Relaxed crystal structures

PdGeS (Pca21), relaxed in r2SCAN+rVV10:
{"group": "Pca2_1", "cell": {"a": 5.886, "b": 5.945, "c": 5.85}, "sites": [["Pd", "4a", 0.0039, 0.251, 0], ["Ge", "4a", 0.1094, 0.1327, 0.3901], ["S", "4a", 0.1157, 0.6379, 0.1117]]}
